Relaxed crystal structures

CaThP2 (R-3m), relaxed in r2SCAN:
{"group": "R-3m", "cell": {"a": 4.198, "c": 20.195}, "sites": [["Ca", "3a", 0, 0, 0], ["Th", "3b", 0, 0, 0.5], ["P", "6c", 0, 0, 0.2463]]}

CaBeP2 (Pnma), relaxed in r2SCAN:
{"group": "Pnma", "cell": {"a": 20.262, "b": 3.63, "c": 3.726}, "sites": [["Ca", "4c", 0.1121, 0.25, 0.2944], ["Be", "4c", 0.25, 0.25, 0.7948], ["P", "4c", 0.3131, 0.25, 0.295], ["P", "4c", 0.0025, 0.25, 0.808]]}

CaBeP2 (P21/m), no spin, relaxed in r2SCAN:
{"group": "P2_1/m", "cell": {"a": 5.28, "b": 5.25, "c": 10.053, "beta": 88.49}, "sites": [["Ca", "2e", 0.0154, 0.75, 0.2344], ["Ca", "2e", 0.5121, 0.25, 0.2143], ["Be", "4f", 0.2523, 0, 0.5003], ["P", "2e", -0.0065, 0.75, 0.6255], ["P", "2e", 0.494, 0.25, 0.627], ["P", "4f", 0.7929, 0.963, 0.0041]]}

CaAsP2 (P-1), relaxed in r2SCAN:
{"group": "P-1", "cell": {"a": 5.69, "b": 5.724, "c": 5.784, "alpha": 69.96, "beta": 80, "gamma": 75.33}, "sites": [["Ca", "2i", 0.1737, 0.153, 0.1326], ["As", "2i", 0.5008, 0.2822, 0.5063], ["P", "2i", 0.6285, 0.3251, 0.0914], ["P", "2i", 0.086, 0.2972, 0.5892]]}

CaAs2P (P-1), no spin, relaxed in r2SCAN:
{"group": "P-1", "cell": {"a": 5.788, "b": 5.847, "c": 5.868, "alpha": 69.21, "beta": 80.14, "gamma": 75.87}, "sites": [["Ca", "2i", 0.1867, 0.1452, 0.1472], ["As", "2i", 0.6416, 0.3151, 0.1113], ["As", "2i", 0.1017, 0.2842, 0.6065], ["P", "2i", 0.5024, 0.3049, 0.5109]]}

CaZnP2 (P21/m), relaxed in r2SCAN:
{"group": "P2_1/m", "cell": {"a": 5.558, "b": 5.454, "c": 10.256, "beta": 88.26}, "sites": [["Ca", "2e", 0.0189, 0.75, 0.2297], ["Ca", "2e", 0.5146, 0.25, 0.2029], ["Zn", "4f", 0.2527, -0.0002, 0.5007], ["P", "2e", 0.9905, 0.75, 0.6458], ["P", "2e", 0.4925, 0.25, 0.6489], ["P", "4f", 0.8039, 0.9564, 0.005]]}

CaZnAsP (C2/m), relaxed in r2SCAN:
{"group": "C2/m", "cell": {"a": 5.498, "b": 5.586, "c": 10.425, "beta": 91}, "sites": [["Ca", "4i", 0.2403, 0, 0.724], ["Zn", "4g", 0, 0.2499, 0], ["As", "4h", 0, 0.2781, 0.5], ["P", "4i", 0.2548, 0, 0.1442]]}

CaBeAsP (P21/m), relaxed in r2SCAN:
{"group": "P2_1/m", "cell": {"a": 5.416, "b": 5.349, "c": 10.224, "beta": 88.38}, "sites": [["Ca", "2e", 0.0168, 0.75, 0.2305], ["Ca", "2e", 0.5135, 0.25, 0.2065], ["Be", "4f", 0.2525, 0, 0.5004], ["As", "2e", 0.9926, 0.75, 0.6315], ["As", "2e", 0.4933, 0.25, 0.6335], ["P", "4f", 0.7983, 0.9598, 0.0044]]}

Ca2CuZn2AsP2 (P63mc), relaxed in r2SCAN:
{"group": "P6_3mc", "cell": {"a": 4.054, "c": 21.611}, "sites": [["Ca", "2a", 0, 0, 0.1556], ["Ca", "2a", 0, 0, 0.3357], ["P", "2b", "1/3", "2/3", 0.0729], ["Zn", "2b", "1/3", "2/3", 0.5412], ["Zn", "2b", "1/3", "2/3", 0.9571], ["As", "2b", "1/3", "2/3", 0.4201], ["Cu", "2b", "1/3", "2/3", 0.2456], ["P", "2b", "1/3", "2/3", 0.7454]]}
